Relaxed point defects in Cd3SnAsPSe2 (Pmm2)

Each is one defect in a periodic cell, named by the atoms that it adds and removes. Nearby atoms may have rearranged, and its site needn't be the most stable one. Unless it was free, the lattice is the bulk crystal's, which may come from another functional.

One interstitial As atom (As7Cd18P6Se12Sn6, charge -1), relaxed in r2SCAN:
49
Lattice="-8.5247 4.2348 0 -8.5247 -8.4696 0 4.2624 0 12.3376" pbc="T T T"
Sn -13.531 -4.102 0.301
P -8.5 1.888 1.286
P -4.23 -2.058 1.438
As -7.689 -7.921 1.549
P -8.506 -2.191 1.456
P -12.78 -1.93 1.523
P -4.311 2.156 1.462
P -8.382 -5.783 1.898
Cd -6.367 -2.062 2.835
Cd -2.043 -2.108 2.773
Cd -10.694 -6.238 2.881
Cd -10.625 -2.122 2.864
Cd -6.43 2.143 2.874
Cd -6.122 -5.939 3.236
Se -2.132 0.016 4.411
Se -14.782 -4.14 4.523
Se -10.652 0.034 4.461
Se -6.417 0.041 4.482
Se -10.716 -4.158 4.585
Se -6.307 -3.889 4.789
Cd 0.051 -0.048 5.905
Cd -8.538 -0.087 6.029
Cd -4.256 -0.016 5.995
Cd -8.582 -4.222 6.097
Cd -12.793 -4.162 6.204
Cd -4.102 -4.089 6.202
Se -8.397 -6.433 7.535
Se -0.061 -2.154 7.536
Se -4.252 2.082 7.63
Se -4.305 -6.236 7.734
Se -8.52 -2.122 7.706
Se -4.276 -2.001 7.791
Cd -2.008 1.721 9.008
Cd -6.464 1.956 9.097
Cd -10.674 -2.257 9.218
Cd -2.084 -2.335 9.24
Cd -6.426 -6.216 9.342
Cd -6.428 -2.383 9.362
As -10.661 -4.555 10.423
As 1.929 -0.086 10.584
As -6.435 -0.101 10.721
As -2.151 -4.401 10.822
As -2.146 -0.197 10.777
As -6.697 -4.302 11.097
Sn -4.356 3.713 11.806
Sn -4.355 -4.223 12.298
Sn 0.001 -4.167 12.322
Sn -4.313 -0.201 12.281
Sn -0.055 0.033 12.328

One interstitial As atom (As7Cd18P6Se12Sn6, charge -3), loosely relaxed in r2SCAN:
49
Lattice="-8.5247 4.2348 0 -8.5247 -8.4696 0 4.2624 0 12.3376" pbc="T T T"
Sn -4.131 -0.04 0.171
Sn -14.046 -4.02 0.718
P -8.507 1.92 1.3
P -4.345 2.277 1.269
P -4.212 -2.277 1.403
P -8.496 -2.171 1.441
P -12.849 -1.969 1.501
As -8.136 -7.855 1.652
P -8.452 -5.593 1.921
Cd -10.844 -6.091 2.783
Cd -10.668 -2.199 2.797
Cd -6.331 -2.167 2.801
Cd -2.072 -2.157 2.757
Cd -6.342 2.032 2.817
Cd -6.179 -5.852 3.196
Se -2.123 0.057 4.323
Se -10.602 -0.034 4.435
Se -14.852 -4.142 4.454
Se -6.372 -0.032 4.462
Se -10.713 -4.14 4.639
Se -6.34 -3.891 4.874
Cd 0.006 -0.008 5.896
Cd -8.502 -0.153 6.011
Cd -4.178 -0.039 5.955
Cd -12.871 -4.229 6.147
Cd -8.61 -4.249 6.195
Cd -4.058 -4.142 6.159
Se -0.02 -2.18 7.459
Se -8.402 -6.449 7.618
Se -4.13 2.041 7.604
Se -4.272 -6.298 7.664
Se -4.206 -2.037 7.726
Se -8.475 -2.126 7.768
Cd -6.382 1.875 9.002
Cd -10.685 -2.189 9.233
Cd -2.015 -2.163 9.225
Cd -1.958 1.871 9.23
Cd -6.312 -6.238 9.38
Cd -6.31 -2.455 9.376
As 1.861 -0.189 10.44
As -10.749 -4.392 10.594
As -2.065 -4.299 10.743
As -6.352 -0.139 10.692
As -2.014 -0.146 10.873
As -6.579 -4.348 11.118
Sn -4.511 3.771 11.798
Sn -4.258 -4.176 12.205
Sn -4.23 -0.16 12.267
Sn -8.462 -0.029 12.288

One interstitial As atom (As7Cd18P6Se12Sn6, charge -2, atomic moments summing to 0.6 μB), loosely relaxed in r2SCAN:
49
Lattice="-8.5247 4.2348 0 -8.5247 -8.4696 0 4.2624 0 12.3376" pbc="T T T"
Sn -4.293 0.003 0.04
Sn -13.914 -4.08 0.585
P -8.501 1.888 1.302
P -8.489 -2.203 1.444
P -4.215 -2.135 1.409
P -4.323 2.19 1.375
P -12.821 -1.974 1.497
As -7.989 -7.913 1.647
P -8.396 -5.669 1.893
Cd -10.751 -6.137 2.823
Cd -10.647 -2.183 2.811
Cd -6.339 -2.122 2.818
Cd -2.057 -2.115 2.767
Cd -6.378 2.036 2.869
Cd -6.14 -5.901 3.21
Se -10.623 -0.008 4.421
Se -2.115 0.06 4.359
Se -14.811 -4.158 4.468
Se -6.387 -0.026 4.498
Se -10.709 -4.146 4.62
Se -6.319 -3.902 4.83
Cd 0.04 -0.013 5.899
Cd -8.534 -0.137 6.017
Cd -4.192 -0.026 5.981
Cd -12.838 -4.206 6.17
Cd -8.587 -4.244 6.153
Cd -4.069 -4.138 6.164
Se -0.02 -2.168 7.477
Se -8.384 -6.441 7.594
Se -4.204 2.063 7.626
Se -4.267 -6.282 7.693
Se -8.48 -2.133 7.743
Se -4.222 -2.033 7.735
Cd -6.433 1.903 9.072
Cd -1.987 1.867 9.121
Cd -10.659 -2.18 9.233
Cd -2.027 -2.22 9.207
Cd -6.33 -6.199 9.374
Cd -6.333 -2.443 9.362
As -10.746 -4.427 10.538
As 1.86 -0.128 10.512
As -6.397 -0.138 10.713
As -2.071 -4.307 10.774
As -2.119 -0.138 10.788
As -6.612 -4.32 11.123
Sn -4.477 3.738 11.816
Sn -4.28 -4.201 12.208
Sn -4.283 -0.194 12.278
Sn -8.483 0.023 12.325

One interstitial Sn atom (As6Cd18P6Se12Sn7, charge +4), relaxed in r2SCAN:
49
Lattice="-8.5247 4.2348 0 -8.5247 -8.4696 0 4.2624 0 12.3376" pbc="T T T"
P -8.467 -6.363 1.313
P -12.853 -2.159 1.324
P -4.269 -2.071 1.543
P -8.632 -2.042 1.492
P -8.508 2.033 1.534
P -4.147 1.993 1.492
Cd -6.461 -2.121 2.855
Cd -2.124 -2.125 2.92
Cd -6.321 2.061 2.856
Cd -10.669 -6.425 3.047
Cd -10.645 -2.093 3.026
Cd -6.407 -6.383 3.168
Se -14.883 -4.34 4.493
Se -10.632 -4.25 4.476
Se -6.417 -4.187 4.495
Se -2.07 -0.055 4.546
Se -10.725 0.011 4.515
Se -6.401 -0.032 4.45
Cd -12.752 -4.258 6.033
Cd -8.536 -0.012 5.965
Cd -4.284 -0.033 5.985
Cd -8.529 -4.241 6.064
Cd -4.304 -4.244 6.067
Cd 0.061 -0.029 6.073
Se -8.476 -6.357 7.627
Se -4.322 -6.383 7.627
Se 0.014 -2.176 7.604
Se -8.477 -2.103 7.618
Se -4.31 -2.125 7.624
Se -4.267 2.087 7.585
Cd -10.658 -2.151 8.951
Cd -2.142 -1.943 9.007
Cd -2.124 1.876 9.002
Cd -6.385 2.14 9.109
Cd -6.395 -6.384 9.222
Cd -6.398 -2.013 9.198
As -6.4 -4.201 10.646
As 2.056 -0.037 10.717
As -6.311 0.074 10.729
As -10.665 -4.35 10.848
As -2.124 -0.027 10.81
As -2.111 -4.157 10.87
Sn -10.652 -2.14 12.215
Sn -8.354 -4.468 12.325
Sn -4.438 -4.04 12.321
Sn 0.202 -4.032 12.335
Sn 0.012 -0.059 12.328
Sn -4.264 0.014 12.328
Sn -4.458 3.996 12.32

One interstitial Sn atom (As6Cd18P6Se12Sn7, charge +3, atomic moments summing to 0.6 μB), relaxed in r2SCAN:
49
Lattice="-8.5247 4.2348 0 -8.5247 -8.4696 0 4.2624 0 12.3376" pbc="T T T"
Sn -4.078 -4.05 0
P -8.492 -6.37 1.356
P -12.822 -2.159 1.358
P -4.256 -2.062 1.524
P -8.601 -2.037 1.484
P -8.523 2.027 1.518
P -4.174 1.983 1.492
Cd -6.344 2.068 2.848
Cd -6.437 -2.117 2.85
Cd -2.125 -2.123 2.921
Cd -10.659 -6.421 3.005
Cd -10.644 -2.096 2.983
Cd -6.387 -6.38 3.135
Se -14.9 -4.334 4.497
Se -10.632 -4.251 4.462
Se -6.41 -4.187 4.495
Se -10.725 0.003 4.506
Se -6.396 -0.024 4.456
Se -2.074 -0.044 4.542
Cd -12.755 -4.262 6.014
Cd -8.538 -0.014 5.964
Cd -4.28 -0.035 5.997
Cd -8.527 -4.248 6.054
Cd -4.302 -4.242 6.07
Cd 0.05 -0.03 6.085
Se -8.471 -6.356 7.635
Se -4.309 -6.39 7.61
Se 0.008 -2.18 7.614
Se -8.492 -2.108 7.602
Se -4.309 -2.126 7.636
Se -4.258 2.095 7.587
Cd -10.66 -2.134 8.993
Cd -2.143 -1.966 9.045
Cd -2.119 1.913 9.034
Cd -6.38 2.135 9.121
Cd -6.372 -6.375 9.226
Cd -6.421 -2.034 9.202
As -6.406 -4.208 10.675
As 2.058 -0.035 10.721
As -6.313 0.064 10.73
As -10.674 -4.354 10.821
As -2.113 -4.151 10.833
As -2.125 -0.018 10.798
Sn -10.652 -2.137 12.232
Sn -8.38 -4.467 12.336
Sn -4.421 -4.055 12.328
Sn 0.006 -0.053 12.322
Sn -4.26 0.011 12.323
Sn -4.445 4.014 12.326

Se in place of one Cd atom (As6Cd17P6Se13Sn6, charge +2), relaxed in r2SCAN:
48
Lattice="-8.5247 4.2348 0 -8.5247 -8.4696 0 4.2624 0 12.3376" pbc="T T T"
Sn -8.534 0.001 0.005
P -8.382 -6.363 1.346
P -12.921 -2.128 1.345
P -8.655 -2.107 1.469
P -4.293 -2.1 1.474
P -8.487 2.1 1.469
P -4.12 2.096 1.46
Se -6.379 -6.352 2.551
Cd -6.477 -2.078 2.836
Cd -6.303 2.074 2.817
Cd -10.514 -6.356 2.941
Cd -10.79 -2.123 2.949
Cd -2.126 -2.122 2.851
Se -14.908 -4.39 4.526
Se -10.658 -4.241 4.503
Se -6.412 -4.084 4.538
Se -10.687 0.013 4.476
Se -6.402 0.006 4.472
Se -2.102 -0.019 4.47
Cd -8.535 -0.001 6.002
Cd -4.265 0.001 5.986
Cd 0.015 -0.023 6.046
Cd -12.798 -4.252 6.065
Cd -8.522 -4.199 6.073
Cd -4.281 -4.193 6.057
Se -8.533 -6.358 7.626
Se -4.251 -6.341 7.627
Se -4.261 -2.072 7.647
Se 0.013 -2.141 7.647
Se -4.267 2.081 7.642
Se -8.503 -2.078 7.663
Cd -6.395 -6.37 9.153
Cd -10.649 -2.118 9.171
Cd -6.373 -2.098 9.213
Cd -2.124 -2.049 9.161
Cd -6.387 2.124 9.191
Cd -2.136 2.056 9.167
As -10.632 -4.266 10.705
As -2.135 -4.198 10.705
As -6.375 -4.248 10.768
As -6.402 0.013 10.792
As -2.13 -0.001 10.811
As 2.151 0.009 10.775
Sn -8.533 -4.344 12.256
Sn -4.23 -4.139 12.272
Sn -0.045 -4.123 12.265
Sn 0.021 -0.01 12.331
Sn -4.208 4.122 12.253

Se in place of one Cd atom (As6Cd17P6Se13Sn6, charge +1, atomic moments summing to 0.6 μB), relaxed in r2SCAN:
48
Lattice="-8.5247 4.2348 0 -8.5247 -8.4696 0 4.2624 0 12.3376" pbc="T T T"
Sn -8.526 0.002 0.02
Sn -4.246 -0.016 0.014
P -8.41 -6.359 1.276
P -12.893 -2.13 1.269
P -8.647 -2.116 1.48
P -4.303 -2.117 1.485
P -8.475 2.109 1.478
P -4.126 2.103 1.468
Se -6.38 -6.298 2.406
Cd -2.125 -2.123 2.845
Cd -10.499 -6.354 2.927
Cd -10.804 -2.125 2.93
Cd -6.478 -2.143 2.885
Cd -6.299 2.137 2.864
Se -6.403 0.006 4.448
Se -10.653 -4.239 4.498
Se -10.688 0.008 4.476
Se -2.105 -0.016 4.469
Se -14.906 -4.337 4.566
Se -6.411 -4.123 4.602
Cd -8.527 0.002 6.001
Cd -4.275 0.007 5.986
Cd -12.792 -4.264 6.072
Cd -8.528 -4.195 6.095
Cd -4.277 -4.184 6.08
Cd 0.016 -0.035 6.059
Se -8.537 -6.365 7.634
Se -4.245 -6.348 7.632
Se -4.247 2.078 7.648
Se -8.525 -2.067 7.672
Se -4.247 -2.058 7.658
Se -0.002 -2.149 7.654
Cd -6.392 -6.381 9.157
Cd -10.661 -2.114 9.196
Cd -6.382 -2.089 9.2
Cd -2.124 -2.062 9.2
Cd -2.125 2.049 9.196
Cd -6.385 2.119 9.185
As -10.639 -4.269 10.705
As -6.379 -4.244 10.725
As -2.136 -4.204 10.72
As -6.372 0.016 10.784
As -2.123 -0.005 10.831
As 2.125 -0.003 10.77
Sn -8.52 -4.348 12.232
Sn -0.019 -4.126 12.245
Sn -4.231 4.121 12.237
Sn -4.254 -4.138 12.251

P in place of one Cd atom (As6Cd17P7Se12Sn6, charge +3), relaxed in r2SCAN:
48
Lattice="-8.5247 4.2348 0 -8.5247 -8.4696 0 4.2624 0 12.3376" pbc="T T T"
Sn -12.84 -4.323 0.015
P -8.654 -2.083 1.468
P -4.279 -2.084 1.458
P -8.5 2.071 1.467
P -4.128 2.072 1.474
P -8.277 -6.358 1.565
P -13.029 -2.108 1.564
Cd -6.465 -2.017 2.732
Cd -6.317 2 2.745
P -6.391 -6.351 2.76
Cd -2.13 -2.119 2.839
Cd -10.539 -6.391 2.941
Cd -10.771 -2.092 2.941
Se -6.401 -4.537 4.126
Se -14.904 -3.943 4.132
Se -10.675 -4.241 4.461
Se -10.645 0.026 4.471
Se -6.385 -0.013 4.471
Se -2.107 -0.036 4.478
Cd -4.188 -4.295 6.044
Cd -8.507 0.003 6.039
Cd -4.257 -0.008 6.025
Cd -0.029 0.059 6.044
Cd -8.6 -4.297 6.054
Cd -12.751 -4.171 6.069
Se -8.466 -2.156 7.588
Se -4.307 -2.152 7.586
Se 0.075 -2.079 7.593
Se -4.329 2.139 7.587
Se -8.494 -6.352 7.669
Se -4.296 -6.339 7.679
Cd -2.118 -2.063 9.091
Cd -10.605 -2.118 9.169
Cd -6.377 -2.14 9.231
Cd -2.191 2.091 9.154
Cd -6.406 -6.311 9.295
Cd -6.391 2.134 9.268
As -10.618 -4.247 10.736
As -2.144 -4.196 10.702
As -2.139 -0.006 10.747
As -6.456 -0.027 10.805
As 2.207 0.033 10.834
As -6.388 -4.21 10.904
Sn -4.189 -4.147 12.336
Sn -0.095 -4.139 12.308
Sn -4.281 -0.001 12.289
Sn 0.012 -0.005 12.287
Sn -4.157 4.142 12.33

P in place of one Cd atom (As6Cd17P7Se12Sn6, charge +1), loosely relaxed in r2SCAN:
48
Lattice="-8.5247 4.2348 0 -8.5247 -8.4696 0 4.2624 0 12.3376" pbc="T T T"
Sn -8.454 -4.216 0.021
Sn -4.347 -4.233 0.014
P -8.518 2.044 1.442
P -4.103 2.035 1.436
P -8.282 -6.484 1.454
P -13.005 -2.273 1.455
P -8.63 -2.134 1.502
P -4.328 -2.142 1.49
P -6.373 -6.348 2.685
Cd -6.31 2.066 2.702
Cd -2.146 -2.184 2.84
Cd -10.488 -6.406 2.895
Cd -10.811 -2.154 2.909
Cd -6.477 -2.035 2.92
Se -14.9 -4.032 4.083
Se -10.63 -4.278 4.475
Se -2.118 -0.06 4.455
Se -10.691 -0.032 4.49
Se -6.398 0.123 4.483
Se -6.426 -4.023 4.611
Cd 0.036 0.094 5.945
Cd -12.791 -4.155 5.96
Cd -8.538 0.016 6.029
Cd -4.264 0.008 6.024
Cd -8.524 -4.098 6.113
Cd -4.295 -4.112 6.073
Se -8.505 -6.32 7.6
Se -4.27 -6.317 7.592
Se 0.052 -2.037 7.557
Se -4.323 2.175 7.559
Se -8.531 -2.022 7.741
Se -4.224 -2.035 7.712
Cd -2.164 2.086 9.101
Cd -6.382 -6.396 9.182
Cd -10.703 -2.112 9.226
Cd -2.045 -2.039 9.19
Cd -6.407 2.07 9.216
Cd -6.365 -2.166 9.262
As -10.626 -4.292 10.699
As -2.137 -4.198 10.747
As -6.317 -4.31 10.815
As -6.459 -0.049 10.826
As -2.135 0.029 10.787
As 2.157 -0.036 10.766
Sn -8.516 -4.377 12.261
Sn -4.291 -0.06 12.317
Sn 0.022 -0.067 12.306
Sn -4.2 4.099 12.264

P in place of one Cd atom (As6Cd17P7Se12Sn6, charge +2, atomic moments summing to 0.6 μB), loosely relaxed in r2SCAN:
48
Lattice="-8.5247 4.2348 0 -8.5247 -8.4696 0 4.2624 0 12.3376" pbc="T T T"
Sn -8.448 -4.195 0.006
P -8.276 -6.444 1.484
P -13.009 -2.216 1.485
P -8.637 -2.127 1.496
P -4.318 -2.128 1.489
P -8.511 2.042 1.459
P -4.105 2.043 1.454
P -6.376 -6.362 2.668
Cd -6.307 2.062 2.714
Cd -2.144 -2.184 2.845
Cd -10.498 -6.404 2.917
Cd -10.796 -2.141 2.928
Cd -6.478 -2.039 2.887
Se -14.898 -3.961 4.082
Se -10.634 -4.272 4.475
Se -6.419 -4.164 4.495
Se -2.117 -0.06 4.455
Se -10.686 -0.024 4.495
Se -6.401 0.094 4.479
Cd -12.764 -4.124 5.993
Cd -8.536 0.031 6.032
Cd -4.263 0.026 6.015
Cd 0.001 0.112 5.973
Cd -4.287 -4.154 6.06
Cd -8.524 -4.148 6.089
Se -8.509 -6.315 7.63
Se -4.278 -6.305 7.633
Se 0.064 -2.027 7.564
Se -4.332 2.189 7.559
Se -8.493 -2.054 7.689
Se -4.259 -2.053 7.666
Cd -2.067 -2.052 9.142
Cd -2.187 2.065 9.102
Cd -6.396 -6.401 9.215
Cd -10.661 -2.128 9.201
Cd -6.401 2.071 9.222
Cd -6.36 -2.168 9.267
As -10.629 -4.295 10.705
As -2.134 -4.203 10.721
As -6.349 -4.296 10.849
As -6.451 -0.047 10.829
As -2.134 0.007 10.774
As 2.174 -0.033 10.799
Sn -8.549 -4.38 12.286
Sn -0.09 -4.201 12.336
Sn -4.279 -0.054 12.314
Sn 0.014 -0.058 12.308
Sn -4.183 4.089 12.285

As in place of one Cd atom (As7Cd17P6Se12Sn6, charge +3), relaxed in r2SCAN:
48
Lattice="-8.5247 4.2348 0 -8.5247 -8.4696 0 4.2624 0 12.3376" pbc="T T T"
P -12.71 -2.144 1.375
P -8.566 -2.145 1.396
P -4.204 -2.101 1.407
P -8.587 2.124 1.405
P -8.532 -6.348 1.453
P -4.263 2.114 1.47
Cd -6.334 -6.372 2.773
Cd -6.39 -2.109 2.767
Cd -6.45 2.116 2.834
Cd -10.655 -6.333 2.9
Cd -10.642 -2.153 2.893
Cd -2.135 -2.111 2.924
Se -6.379 -4.253 4.385
Se -14.891 -4.21 4.435
Se -6.412 -0.017 4.418
Se -10.703 -0.037 4.493
Se -2.077 0.031 4.511
Se -10.645 -4.238 4.56
Cd -12.83 -4.334 6.014
Cd -4.33 -4.155 5.993
Cd -8.439 -4.122 5.977
Cd 0.075 -0.066 6.004
Cd -8.531 0.018 5.982
Cd -4.273 -0.015 5.962
Se -8.654 -2.095 7.615
Se -4.28 -2.106 7.611
Se 0.021 -2.12 7.619
Se -4.132 2.083 7.619
Se -4.516 -6.355 7.855
Se -8.264 -6.321 7.853
Cd -6.463 -2.06 9.064
Cd -2.133 -2.109 9.14
Cd -6.323 2.056 9.069
As -6.393 -6.35 9.333
Cd -10.677 -2.086 9.311
Cd -2.108 2.085 9.306
As -6.392 -4.25 10.684
As -6.385 -0.001 10.725
As 2.121 0.013 10.693
As -10.669 -4.237 10.758
As -2.101 -4.18 10.75
As -2.149 -0.045 10.762
Sn -8.581 -4.288 12.324
Sn -4.185 -4.273 12.311
Sn -12.753 -4.202 12.336
Sn -8.497 0.008 12.285
Sn -4.282 -0.008 12.293
Sn -0.075 0.034 12.333

Cd in place of one P atom (As6Cd19P5Se12Sn6, charge +3), relaxed in r2SCAN:
48
Lattice="-8.5247 4.2348 0 -8.5247 -8.4696 0 4.2624 0 12.3376" pbc="T T T"
Cd -9.966 -6.343 0.505
P -4.046 2.1 1.274
P -12.848 -2.093 1.383
P -4.225 -2.141 1.463
P -8.517 -2.028 1.477
P -8.407 2.029 1.452
Cd -2.057 -2.181 2.805
Cd -10.704 -2.077 2.785
Cd -6.359 -2.093 2.844
Cd -6.251 2.064 2.833
Cd -6.022 -6.339 3.207
Cd -11.139 -6.341 3.427
Se -10.71 -0.016 4.435
Se -14.893 -4.314 4.463
Se -6.448 -4.171 4.498
Se -10.674 -4.106 4.532
Se -2.088 -0.114 4.498
Se -6.348 0.001 4.453
Cd -8.551 -0.008 5.917
Cd -4.279 -4.214 6.031
Cd -4.254 -0.067 6.03
Cd -12.812 -4.187 6.117
Cd -8.536 -4.249 6.104
Cd 0.044 0.024 6.063
Se -0.012 -2.15 7.551
Se -8.594 -2.074 7.592
Se -4.234 2.089 7.585
Se -8.484 -6.36 7.659
Se -4.303 -6.309 7.663
Se -4.268 -2.13 7.65
Cd -6.401 1.999 9.035
Cd -2.108 -2.086 9.126
Cd -6.454 -1.995 9.06
Cd -2.126 2.077 9.129
Cd -10.693 -2.089 9.186
Cd -6.389 -6.353 9.259
As -10.679 -4.253 10.706
As -2.14 -4.193 10.743
As -6.383 -4.12 10.735
As 2.166 -0.12 10.724
As -2.121 -0.004 10.729
As -6.415 0.009 10.765
Sn -8.562 -4.156 12.239
Sn -0.002 -0.134 12.25
Sn -4.253 -0.012 12.248
Sn -0.028 -4.197 12.305
Sn -4.225 -3.972 12.261
Sn -4.212 4.004 12.265

Cd in place of one P atom (As6Cd19P5Se12Sn6, charge -1), relaxed in r2SCAN:
48
Lattice="-8.5247 4.2348 0 -8.5247 -8.4696 0 4.2624 0 12.3376" pbc="T T T"
P -12.949 -2.112 1.394
P -4.252 -2.118 1.405
P -8.567 -2.031 1.373
P -8.465 2.019 1.364
P -4.075 2.114 1.397
Cd -8.534 -6.366 1.631
Cd -10.742 -2.095 2.723
Cd -6.289 2.076 2.707
Cd -2.079 -2.161 2.756
Cd -6.428 -2.069 2.759
Cd -10.744 -6.344 3.226
Cd -6.274 -6.316 3.207
Se -10.713 -0.018 4.409
Se -6.374 0.019 4.416
Se -14.832 -4.359 4.488
Se -10.717 -4.084 4.549
Se -2.186 -0.144 4.531
Se -6.35 -4.078 4.55
Cd -8.551 -0.019 5.903
Cd 0.03 -0.002 5.95
Cd -8.535 -4.207 6.03
Cd -4.213 -4.199 6.098
Cd -4.325 -0.057 6.065
Cd -12.795 -4.219 6.167
Se -8.462 -6.368 7.545
Se 0.016 -2.141 7.498
Se -8.593 -2.066 7.58
Se -4.244 2.068 7.646
Se -4.28 -6.313 7.698
Se -4.274 -2.111 7.705
Cd -2.038 -2.063 9.145
Cd -6.45 2.07 9.141
Cd -2.044 2.096 9.139
Cd -6.495 -2.105 9.161
Cd -6.424 -6.332 9.282
Cd -10.651 -2.103 9.277
As -10.64 -4.301 10.698
As -6.408 -4.161 10.734
As -2.112 -4.141 10.692
As 2.138 -0.077 10.679
As -6.408 -0.008 10.74
As -2.091 0.017 10.743
Sn -8.535 -4.235 12.243
Sn -4.254 -0.008 12.245
Sn -4.241 -4.165 12.314
Sn -0.031 -4.215 12.257
Sn 0.056 -0.016 12.258
Sn -4.258 4.152 12.3

Cd in place of one As atom (As5Cd19P6Se12Sn6, charge +1), relaxed in r2SCAN:
48
Lattice="-8.5247 4.2348 0 -8.5247 -8.4696 0 4.2624 0 12.3376" pbc="T T T"
Sn -8.458 -4.26 0.019
Sn -4.332 -4.219 0.027
Sn -12.704 -4.268 0.053
Sn -8.609 0.019 0.052
P -8.461 -6.404 1.425
P -4.33 -2.093 1.445
P -4.276 2.064 1.449
P -8.498 2.168 1.433
P -12.758 -2.119 1.465
P -8.552 -2.13 1.463
Cd -10.625 -6.415 2.799
Cd -2.151 -2.064 2.794
Cd -6.365 -6.356 2.879
Cd -10.653 -2.122 2.909
Cd -6.428 -2.121 2.898
Cd -6.388 2.101 2.871
Se -10.629 -4.291 4.437
Se -10.64 0.049 4.436
Se -6.407 -4.251 4.492
Se -14.915 -4.244 4.466
Se -6.402 0.004 4.499
Se -2.148 -0.004 4.474
Cd -12.768 -4.238 5.955
Cd -8.538 -4.234 6.043
Cd -4.242 -4.196 5.986
Cd -8.543 0.009 6.027
Cd -4.265 -0.012 6.032
Cd -0.003 -0.006 5.972
Se -8.582 -6.395 7.63
Se -4.164 -6.361 7.575
Se -8.491 -2.107 7.63
Se -4.313 -2.122 7.639
Se -0.083 -2.08 7.635
Se -4.213 2.157 7.619
Cd -6.359 -6.071 8.91
Cd -6.403 1.845 8.951
Cd -10.598 -2.099 9.217
Cd -2.211 -2.122 9.23
Cd -6.404 -2.123 9.271
Cd -2.143 2.11 9.29
As -10.418 -4.217 10.743
As -6.323 -4.303 10.819
As -2.13 -4.234 10.769
As -6.465 0.048 10.825
As -2.359 -0.014 10.765
Cd 2.136 0.022 10.846
Sn -12.533 -4.235 12.219
Sn -0.233 -0.019 12.231

Cd in place of one As atom (As5Cd19P6Se12Sn6, charge -1), relaxed in r2SCAN:
48
Lattice="-8.5247 4.2348 0 -8.5247 -8.4696 0 4.2624 0 12.3376" pbc="T T T"
Sn -17 -4.224 0.016
Sn -4.3 -0.009 0.003
P -12.76 -2.118 1.399
P -8.559 -2.125 1.404
P -8.437 -6.307 1.501
P -4.34 -2.163 1.485
P -8.472 2.087 1.493
P -4.301 2.139 1.497
Cd -10.638 -6.337 2.782
Cd -10.665 -2.115 2.836
Cd -2.141 -2.136 2.77
Cd -6.324 -6.318 2.891
Cd -6.456 -2.161 2.874
Cd -6.39 2.102 2.938
Se -10.649 -4.229 4.435
Se -10.642 0.004 4.434
Se -2.141 -0.009 4.388
Se -14.921 -4.208 4.512
Se -6.383 -4.233 4.547
Se -6.372 -0.049 4.509
Cd -12.757 -4.238 6.007
Cd -8.56 -4.185 6.029
Cd -4.208 -4.164 6.028
Cd -8.535 -0.059 6.007
Cd -4.207 -0.055 6.015
Cd -0.053 0.028 5.982
Se -0.136 -2.129 7.532
Se -8.662 -6.327 7.577
Se -4.136 -6.325 7.558
Se -4.172 2.092 7.57
Se -8.483 -2.114 7.683
Se -4.292 -2.106 7.692
Cd -6.396 -6.445 8.876
Cd -6.432 2.19 8.892
Cd -10.614 -2.164 9.262
Cd -2.163 -2.079 9.268
Cd -2.157 2.114 9.337
Cd -6.393 -2.128 9.353
As -6.346 -4.42 10.719
Cd 2.147 0.004 10.705
As -6.44 0.168 10.715
As -2.132 -4.239 10.755
As -10.575 -4.232 10.85
As -2.21 -0.009 10.853
Sn -8.467 -4.279 12.334
Sn -4.234 -4.268 12.323
Sn -0.029 -4.207 12.317
Sn -4.321 0.036 12.335

Cd in place of one Sn atom (As6Cd19P6Se12Sn5, charge -2), relaxed in r2SCAN:
48
Lattice="-8.5247 4.2348 0 -8.5247 -8.4696 0 4.2624 0 12.3376" pbc="T T T"
Sn -8.51 -4.241 0.012
Sn -8.545 0.005 0.009
Cd -0.002 -0.003 0.034
P -8.516 -6.284 1.433
P -12.788 -2.124 1.416
P -8.526 -2.118 1.439
P -4.266 -2.112 1.415
P -8.53 2.045 1.433
P -4.258 2.119 1.401
Cd -10.634 -6.303 2.79
Cd -6.422 -6.307 2.815
Cd -2.106 -2.161 2.808
Cd -10.67 -2.123 2.835
Cd -6.385 -2.114 2.835
Cd -6.411 2.073 2.786
Se -14.898 -4.241 4.42
Se -2.135 0.004 4.415
Se -10.697 -4.22 4.491
Se -6.364 -4.214 4.493
Se -10.687 -0.02 4.487
Se -6.344 -0.008 4.481
Cd -8.535 -4.223 6.002
Cd -8.512 -0.002 5.982
Cd -4.215 0.013 6.044
Cd 0.006 -0.005 5.961
Cd -4.262 -4.255 6.086
Cd -12.824 -4.227 6.063
Se -8.532 -6.359 7.568
Se -8.503 -2.099 7.603
Se -4.252 -2.108 7.65
Se -0.025 -2.121 7.579
Se -4.275 -6.359 7.689
Se -4.272 2.116 7.661
Cd -6.463 -6.412 9.25
Cd -10.606 -2.171 9.24
Cd -6.4 -2.124 9.232
Cd -2.113 -2.108 9.235
Cd -6.455 2.171 9.228
Cd -2.09 2.174 9.234
As -10.644 -4.233 10.789
As -6.35 -4.242 10.766
As -2.126 -4.239 10.763
As -6.401 0.008 10.76
As -2.178 0.013 10.765
As 2.115 -0.01 10.791
Sn -8.529 -4.239 12.242
Sn -0.002 0.008 12.243
Sn -8.526 0 12.305
